Relaxed structures from a DFT study of TiCl4 adsorbed on bare Rh(111)

They can include metastable forms and reference structures, such as a clean host or a free molecule. Learned potentials proposed many of the starting structures, and made any amorphous part.

A slab (Cl4Rh64Ti), relaxed in r2SCAN+rVV10 with the first 32 atoms held:
69
Lattice="10.7142 0 0 -5.3571 9.2788 0 0 0 27" pbc="T T F"
Rh 0 1.546 5
Rh 2.679 1.546 5
Rh 5.357 1.546 5
Rh 8.036 1.546 5
Rh -1.339 3.866 5
Rh 1.339 3.866 5
Rh 4.018 3.866 5
Rh 6.696 3.866 5
Rh -2.679 6.186 5
Rh 0 6.186 5
Rh 2.679 6.186 5
Rh 5.357 6.186 5
Rh -4.018 8.506 5
Rh -1.339 8.506 5
Rh 1.339 8.506 5
Rh 4.018 8.506 5
Rh 1.339 0.773 7.187
Rh 4.018 0.773 7.187
Rh 6.696 0.773 7.187
Rh 9.375 0.773 7.187
Rh 0 3.093 7.187
Rh 2.679 3.093 7.187
Rh 5.357 3.093 7.187
Rh 8.036 3.093 7.187
Rh -1.339 5.413 7.187
Rh 1.339 5.413 7.187
Rh 4.018 5.413 7.187
Rh 6.696 5.413 7.187
Rh -2.679 7.732 7.187
Rh 0 7.732 7.187
Rh 2.679 7.732 7.187
Rh 5.357 7.732 7.187
Rh 2.668 0.01 9.325
Rh 5.362 0.007 9.33
Rh 4.016 2.316 9.332
Rh 9.371 2.316 9.328
Rh -2.683 4.646 9.33
Rh -0.003 4.644 9.327
Rh 2.673 4.645 9.328
Rh 5.353 4.643 9.325
Rh -1.344 6.961 9.315
Rh 4.014 6.961 9.331
Rh 1.354 2.306 9.357
Rh 6.674 2.305 9.36
Rh -3.999 6.96 9.378
Rh 1.312 6.96 9.377
Rh -5.347 9.263 9.359
Rh 2.662 9.264 9.357
Rh -0.022 1.559 11.486
Rh 2.651 1.601 11.529
Rh 5.36 1.605 11.543
Rh 8.037 1.556 11.482
Rh -1.345 3.822 11.465
Rh 1.327 3.876 11.477
Rh 4.008 3.916 11.471
Rh 6.695 3.872 11.471
Rh -2.702 6.167 11.53
Rh 0.01 6.168 11.53
Rh 2.685 6.181 11.486
Rh 5.339 6.181 11.484
Rh -1.349 8.514 11.48
Rh 4.011 8.509 11.487
Rh -4.064 8.516 11.582
Rh 1.376 8.509 11.584
Ti -1.329 8.448 13.596
Cl 4.035 1.623 13.69
Cl -1.341 6.005 13.692
Cl -3.682 8.487 14.019
Cl 1.019 8.48 14.021

A slab (Cl4Rh64Ti), relaxed in r2SCAN+rVV10 with the first 32 atoms held:
69
Lattice="10.7142 0 0 -5.3571 9.2788 0 0 0 27" pbc="T T F"
Rh 0 1.546 5
Rh 2.679 1.546 5
Rh 5.357 1.546 5
Rh 8.036 1.546 5
Rh -1.339 3.866 5
Rh 1.339 3.866 5
Rh 4.018 3.866 5
Rh 6.696 3.866 5
Rh -2.679 6.186 5
Rh 0 6.186 5
Rh 2.679 6.186 5
Rh 5.357 6.186 5
Rh -4.018 8.506 5
Rh -1.339 8.506 5
Rh 1.339 8.506 5
Rh 4.018 8.506 5
Rh 1.339 0.773 7.187
Rh 4.018 0.773 7.187
Rh 6.696 0.773 7.187
Rh 9.375 0.773 7.187
Rh 0 3.093 7.187
Rh 2.679 3.093 7.187
Rh 5.357 3.093 7.187
Rh 8.036 3.093 7.187
Rh -1.339 5.413 7.187
Rh 1.339 5.413 7.187
Rh 4.018 5.413 7.187
Rh 6.696 5.413 7.187
Rh -2.679 7.732 7.187
Rh 0 7.732 7.187
Rh 2.679 7.732 7.187
Rh 5.357 7.732 7.187
Rh 2.665 0.005 9.325
Rh 5.353 0.004 9.315
Rh 8.031 0 9.328
Rh -1.338 2.324 9.328
Rh 6.688 2.32 9.33
Rh 2.675 4.642 9.331
Rh 5.352 4.641 9.325
Rh -4.016 6.963 9.333
Rh -1.343 6.952 9.33
Rh 4.01 6.961 9.329
Rh 1.358 2.319 9.359
Rh 4.027 2.303 9.378
Rh -2.677 4.666 9.36
Rh 0.004 4.661 9.358
Rh 1.325 6.983 9.378
Rh -5.338 9.273 9.357
Rh -0.021 1.559 11.487
Rh 5.362 1.575 11.531
Rh 8.071 1.574 11.466
Rh -1.346 3.86 11.482
Rh 1.333 3.87 11.488
Rh 4.013 3.884 11.485
Rh 6.691 3.865 11.472
Rh -2.727 6.154 11.542
Rh 2.686 6.182 11.487
Rh 5.31 6.169 11.472
Rh -4.077 8.502 11.53
Rh -1.351 8.509 11.482
Rh 1.36 8.506 11.531
Rh 4.005 8.511 11.478
Rh 2.646 1.582 11.582
Rh 0.016 6.152 11.585
Ti -1.281 8.531 13.597
Cl 6.189 0.48 13.692
Cl -3.4 7.291 13.689
Cl 2.866 1.267 14.02
Cl -0.131 6.483 14.022

A slab (Cl4Rh64Ti), relaxed in r2SCAN+rVV10 with the first 32 atoms held:
69
Lattice="10.7142 0 0 -5.3571 9.2788 0 0 0 27" pbc="T T F"
Rh 0 1.546 5
Rh 2.679 1.546 5
Rh 5.357 1.546 5
Rh 8.036 1.546 5
Rh -1.339 3.866 5
Rh 1.339 3.866 5
Rh 4.018 3.866 5
Rh 6.696 3.866 5
Rh -2.679 6.186 5
Rh 0 6.186 5
Rh 2.679 6.186 5
Rh 5.357 6.186 5
Rh -4.018 8.506 5
Rh -1.339 8.506 5
Rh 1.339 8.506 5
Rh 4.018 8.506 5
Rh 1.339 0.773 7.187
Rh 4.018 0.773 7.187
Rh 6.696 0.773 7.187
Rh 9.375 0.773 7.187
Rh 0 3.093 7.187
Rh 2.679 3.093 7.187
Rh 5.357 3.093 7.187
Rh 8.036 3.093 7.187
Rh -1.339 5.413 7.187
Rh 1.339 5.413 7.187
Rh 4.018 5.413 7.187
Rh 6.696 5.413 7.187
Rh -2.679 7.732 7.187
Rh 0 7.732 7.187
Rh 2.679 7.732 7.187
Rh 5.357 7.732 7.187
Rh 5.341 0.009 9.305
Rh 8.038 0.003 9.32
Rh 1.342 2.318 9.333
Rh 6.696 2.315 9.334
Rh 2.679 4.646 9.34
Rh 5.35 4.646 9.328
Rh 8.032 4.641 9.323
Rh -1.335 6.962 9.335
Rh 1.338 6.956 9.321
Rh 6.687 6.962 9.328
Rh 5.352 9.275 9.34
Rh 4.04 2.311 9.368
Rh 9.355 2.306 9.358
Rh 0.001 4.663 9.358
Rh 3.993 6.974 9.393
Rh -2.66 9.263 9.368
Rh 1.325 8.514 11.436
Rh 0.013 1.558 11.481
Rh 2.667 1.553 11.492
Rh 5.342 1.571 11.544
Rh 8.041 1.6 11.533
Rh 1.336 3.849 11.481
Rh -1.335 3.864 11.475
Rh 4.013 3.868 11.483
Rh 6.692 3.897 11.472
Rh -2.707 6.174 11.472
Rh -0.043 6.154 11.532
Rh 5.377 6.175 11.487
Rh -4.022 8.508 11.483
Rh -1.367 8.506 11.545
Rh 2.703 6.144 11.601
Rh 4.066 8.505 11.602
Ti 1.875 8.2 13.512
Cl 6.579 1.314 13.706
Cl -0.524 7.57 13.71
Cl 2.426 5.941 13.998
Cl 4.107 8.861 13.993

A slab (Cl4Rh64Ti), relaxed in r2SCAN+rVV10 with the first 32 atoms held:
69
Lattice="10.7142 0 0 -5.3571 9.2788 0 0 0 27" pbc="T T F"
Rh 0 1.546 5
Rh 2.679 1.546 5
Rh 5.357 1.546 5
Rh 8.036 1.546 5
Rh -1.339 3.866 5
Rh 1.339 3.866 5
Rh 4.018 3.866 5
Rh 6.696 3.866 5
Rh -2.679 6.186 5
Rh 0 6.186 5
Rh 2.679 6.186 5
Rh 5.357 6.186 5
Rh -4.018 8.506 5
Rh -1.339 8.506 5
Rh 1.339 8.506 5
Rh 4.018 8.506 5
Rh 1.339 0.773 7.187
Rh 4.018 0.773 7.187
Rh 6.696 0.773 7.187
Rh 9.375 0.773 7.187
Rh 0 3.093 7.187
Rh 2.679 3.093 7.187
Rh 5.357 3.093 7.187
Rh 8.036 3.093 7.187
Rh -1.339 5.413 7.187
Rh 1.339 5.413 7.187
Rh 4.018 5.413 7.187
Rh 6.696 5.413 7.187
Rh -2.679 7.732 7.187
Rh 0 7.732 7.187
Rh 2.679 7.732 7.187
Rh 5.357 7.732 7.187
Rh 5.354 0.002 9.331
Rh 8.031 0.002 9.325
Rh -1.337 2.324 9.333
Rh 1.335 2.313 9.33
Rh 6.689 2.322 9.329
Rh -0.013 4.644 9.325
Rh 2.675 4.643 9.315
Rh 5.352 4.64 9.328
Rh -4.016 6.964 9.328
Rh 4.01 6.96 9.33
Rh 0.002 0.027 9.36
Rh 2.683 0.021 9.357
Rh 4.004 2.343 9.378
Rh -2.659 4.634 9.357
Rh 1.348 6.943 9.379
Rh -1.321 6.958 9.359
Rh -0.048 1.515 11.543
Rh 5.365 1.543 11.486
Rh 7.989 1.53 11.472
Rh -1.399 3.863 11.53
Rh 1.328 3.871 11.481
Rh 4.039 3.866 11.531
Rh 6.682 3.872 11.477
Rh -2.7 6.199 11.487
Rh 2.683 6.215 11.53
Rh 5.393 6.214 11.466
Rh -4.024 8.5 11.482
Rh -1.345 8.51 11.487
Rh 1.335 8.524 11.485
Rh 4.012 8.504 11.472
Rh 2.695 1.514 11.585
Rh -0.032 6.221 11.583
Ti 1.388 3.885 13.597
Cl -0.732 2.651 13.69
Cl 3.5 5.114 13.693
Cl 2.535 1.835 14.022
Cl 0.178 5.902 14.02

A slab (Cl4Rh64Ti), relaxed in rev-vdW-DF2 with the first 32 atoms held:
69
Lattice="10.7806 0 0 -5.3903 9.3363 0 0 0 27.1674" pbc="T T F"
Rh 0 1.556 5.031
Rh 2.696 1.556 5.031
Rh 5.39 1.556 5.031
Rh 8.086 1.556 5.031
Rh -1.347 3.89 5.031
Rh 1.347 3.89 5.031
Rh 4.043 3.89 5.031
Rh 6.737 3.89 5.031
Rh -2.696 6.224 5.031
Rh 0 6.224 5.031
Rh 2.696 6.224 5.031
Rh 5.39 6.224 5.031
Rh -4.043 8.559 5.031
Rh -1.347 8.559 5.031
Rh 1.347 8.559 5.031
Rh 4.043 8.559 5.031
Rh 1.347 0.778 7.232
Rh 4.043 0.778 7.232
Rh 6.737 0.778 7.232
Rh 9.433 0.778 7.232
Rh 0 3.112 7.232
Rh 2.696 3.112 7.232
Rh 5.39 3.112 7.232
Rh 8.086 3.112 7.232
Rh -1.347 5.447 7.232
Rh 1.347 5.447 7.232
Rh 4.043 5.447 7.232
Rh 6.738 5.447 7.232
Rh -2.696 7.78 7.232
Rh 0 7.78 7.232
Rh 2.696 7.78 7.232
Rh 5.39 7.78 7.232
Rh 0 0.025 9.418
Rh 2.699 0.021 9.417
Rh 5.386 0.003 9.392
Rh 8.079 0.002 9.386
Rh -1.347 2.338 9.395
Rh 1.343 2.325 9.39
Rh 6.729 2.337 9.389
Rh 4.027 2.357 9.437
Rh -2.679 4.663 9.415
Rh -0.016 4.675 9.386
Rh 2.692 4.673 9.376
Rh 5.384 4.669 9.39
Rh -4.041 7.008 9.387
Rh -1.331 7.002 9.419
Rh 1.354 6.987 9.437
Rh 4.034 7.003 9.392
Rh 8.038 1.54 11.543
Rh 1.336 3.894 11.541
Rh 5.426 6.252 11.538
Rh 4.036 8.557 11.545
Rh -0.046 1.526 11.614
Rh 5.398 1.553 11.559
Rh -1.405 3.888 11.601
Rh 4.063 3.892 11.604
Rh 6.724 3.895 11.551
Rh -2.716 6.237 11.559
Rh 2.701 6.253 11.603
Rh -4.049 8.552 11.554
Rh -1.353 8.563 11.561
Rh 1.342 8.577 11.557
Rh 2.709 1.524 11.654
Rh -0.032 6.258 11.652
Ti 1.408 3.913 13.683
Cl -0.719 2.672 13.764
Cl 3.515 5.145 13.775
Cl 2.551 1.858 14.101
Cl 0.187 5.928 14.098

A slab (Cl4Rh64Ti), relaxed in vdW-DF2 with the first 32 atoms held:
69
Lattice="11.1738 0 0 -5.5869 9.6768 0 0 0 28.1583" pbc="T T F"
Rh 0 1.612 5.215
Rh 2.794 1.612 5.215
Rh 5.587 1.612 5.215
Rh 8.381 1.612 5.215
Rh -1.396 4.032 5.215
Rh 1.396 4.032 5.215
Rh 4.19 4.032 5.215
Rh 6.983 4.032 5.215
Rh -2.794 6.451 5.215
Rh 0 6.451 5.215
Rh 2.794 6.451 5.215
Rh 5.587 6.451 5.215
Rh -4.19 8.871 5.215
Rh -1.396 8.871 5.215
Rh 1.396 8.871 5.215
Rh 4.19 8.871 5.215
Rh 1.396 0.806 7.495
Rh 4.19 0.806 7.495
Rh 6.983 0.806 7.495
Rh 9.777 0.806 7.495
Rh 0 3.226 7.495
Rh 2.794 3.226 7.495
Rh 5.587 3.226 7.495
Rh 8.381 3.226 7.495
Rh -1.396 5.645 7.495
Rh 1.396 5.645 7.495
Rh 4.19 5.645 7.495
Rh 6.983 5.645 7.495
Rh -2.794 8.064 7.495
Rh 0 8.064 7.495
Rh 2.794 8.064 7.495
Rh 5.587 8.064 7.495
Rh -1.392 2.427 9.738
Rh 1.392 2.416 9.747
Rh 4.176 2.428 9.737
Rh 6.979 2.42 9.723
Rh -2.784 4.841 9.72
Rh -0.001 4.836 9.721
Rh 2.786 4.838 9.724
Rh 5.572 4.843 9.721
Rh -4.194 7.277 9.72
Rh -1.383 7.258 9.75
Rh 4.168 7.258 9.75
Rh -0.002 9.671 9.728
Rh 2.786 9.673 9.725
Rh -0.004 0.035 9.772
Rh 2.79 0.033 9.771
Rh 1.393 7.228 9.806
Rh 5.608 1.609 11.96
Rh 8.341 1.609 11.963
Rh -1.465 4.039 11.952
Rh 4.243 4.032 11.953
Rh 6.976 4.042 11.962
Rh -2.831 6.466 11.96
Rh 5.611 6.465 11.96
Rh -4.196 8.865 11.978
Rh -1.402 8.873 11.976
Rh 1.39 8.89 11.982
Rh 4.183 8.87 11.968
Rh -0.056 1.591 12.072
Rh 2.828 1.586 12.07
Rh 1.391 4.036 12.053
Rh -0.047 6.477 12.074
Rh 2.825 6.474 12.073
Ti 1.385 4.071 14.253
Cl -0.318 2.323 14.555
Cl 3.057 2.298 14.567
Cl -0.289 5.84 14.579
Cl 3.085 5.817 14.571
